Relaxed crystal structures

CoSeBr (Pmmn), relaxed in r2SCAN+rVV10:
{"group": "Pmmn", "origin": 2, "cell": {"a": 3.471, "b": 4.703, "c": 7.692}, "sites": [["Co", "2a", 0.25, 0.25, 0.1344], ["Se", "2b", 0.25, 0.75, 0.0699], ["Br", "2b", 0.25, 0.75, 0.6496]]}

K2CoSe2 (Ibam), relaxed in r2SCAN+rVV10:
{"group": "Ibam", "cell": {"a": 6.851, "b": 13.054, "c": 6.302}, "sites": [["Co", "4a", 0, 0, 0.25], ["Se", "8j", 0.1871, 0.1032, 0], ["K", "8j", 0.1692, 0.355, 0]]}

Cs2Co3Se4 (Ibam), relaxed in r2SCAN+rVV10:
{"group": "Ibam", "cell": {"a": 5.867, "b": 11.668, "c": 14.149}, "sites": [["Cs", "8j", 0.2339, 0.1209, 0], ["Co", "4b", 0.5, 0, 0.25], ["Co", "8g", 0, 0.2367, 0.25], ["Se", "16k", 0.2274, 0.3688, 0.1567]]}

CoSe (F-43m), relaxed in r2SCAN+rVV10:
{"group": "F-43m", "cell": {"a": 5.49}, "sites": [["Co", "4a", 0, 0, 0], ["Se", "4c", 0.25, 0.25, 0.25]]}

CoFe2Se4 (I-4), relaxed in r2SCAN+rVV10:
{"group": "I-4", "cell": {"a": 5.439, "c": 10.715}, "sites": [["Co", "2a", 0, 0, 0], ["Fe", "2b", 0, 0, 0.5], ["Fe", "2c", 0, 0.5, 0.25], ["Se", "8g", 0.2623, 0.243, 0.1291]]}

CoFe2Se4 (I-42m), relaxed in r2SCAN+rVV10:
{"group": "I-42m", "cell": {"a": 5.403, "c": 10.801}, "sites": [["Co", "2a", 0, 0, 0], ["Fe", "4d", 0, 0.5, 0.25], ["Se", "8i", 0.2607, 0.2607, 0.1203]]}

MoBr3 (P-62m), relaxed in r2SCAN+rVV10:
{"group": "P-62m", "cell": {"a": 6.575, "c": 6.129}, "sites": [["Mo", "2e", 0, 0, 0.2359], ["Br", "3f", 0.3243, 0, 0], ["Br", "3g", 0.6891, 0, 0.5]]}

MoBr3 (P-62m), relaxed in r2SCAN+rVV10:
{"group": "P-62m", "cell": {"a": 6.59, "c": 6.037}, "sites": [["Mo", "2e", 0, 0, 0.2286], ["Br", "3f", 0.3264, 0, 0], ["Br", "3g", 0.6906, 0, 0.5]]}

Co2NBr (C2), relaxed in r2SCAN+rVV10:
{"group": "C2", "cell": {"a": 7.017, "b": 9.255, "c": 5.105, "beta": 133.18}, "sites": [["Co", "4c", 0.1542, 0, 0.3962], ["Co", "4c", 0.2365, 0.2578, 0.8486], ["N", "2a", 0, 0.8847, 0], ["N", "2b", 0, 0.1246, 0.5], ["Br", "2a", 0, 0.3824, 0], ["Br", "2b", 0, 0.6418, 0.5]]}

FeSeBr (Pmn21), relaxed in r2SCAN+rVV10:
{"group": "Pmn2_1", "cell": {"a": 3.818, "b": 7.79, "c": 5.386}, "sites": [["Fe", "2a", 0, 0.1311, 0], ["Se", "2a", 0, 0.866, 0.7645], ["Br", "2a", 0, 0.3714, 0.7597]]}

Fe3Se4Br (Pmn21), relaxed in r2SCAN+rVV10:
{"group": "Pmn2_1", "cell": {"a": 3.825, "b": 19.17, "c": 5.396}, "sites": [["Fe", "2a", 0, 0.0527, 0.0019], ["Fe", "2a", 0, 0.2456, 0.0022], ["Fe", "2a", 0, 0.6486, 0], ["Se", "2a", 0, 0.9462, 0.7653], ["Se", "2a", 0, 0.3519, 0.7634], ["Se", "2a", 0, 0.7563, 0.7659], ["Se", "2a", 0, 0.1492, 0.7531], ["Br", "2a", 0, 0.5512, 0.7587]]}

CoSe (P4/nmm), relaxed in r2SCAN+rVV10:
{"group": "P4/nmm", "origin": 2, "cell": {"a": 3.672, "c": 5.452}, "sites": [["Co", "2a", 0.75, 0.25, 0], ["Se", "2c", 0.25, 0.25, 0.2668]]}

Fe3Se4Br (Pmn21), relaxed in r2SCAN+rVV10:
{"group": "Pmn2_1", "cell": {"a": 3.731, "b": 17.601, "c": 5.562}, "sites": [["Fe", "2a", 0, 0.0696, 0.0358], ["Fe", "2a", 0, 0.2237, 0.0127], ["Fe", "2a", 0, 0.6515, 0.0019], ["Se", "2a", 0, 0.9577, 0.794], ["Se", "2a", 0, 0.3379, 0.7709], ["Se", "2a", 0, 0.7673, 0.7733], ["Se", "2a", 0, 0.1403, 0.6998], ["Br", "2a", 0, 0.5515, 0.745]]}

KCoSe2 (I-42d), relaxed in r2SCAN+rVV10:
{"group": "I-42d", "cell": {"a": 7.3, "c": 7.407}, "sites": [["Co", "4a", 0, 0, 0], ["K", "4b", 0, 0, 0.5], ["Se", "8d", 0.1463, 0.25, 0.125]]}
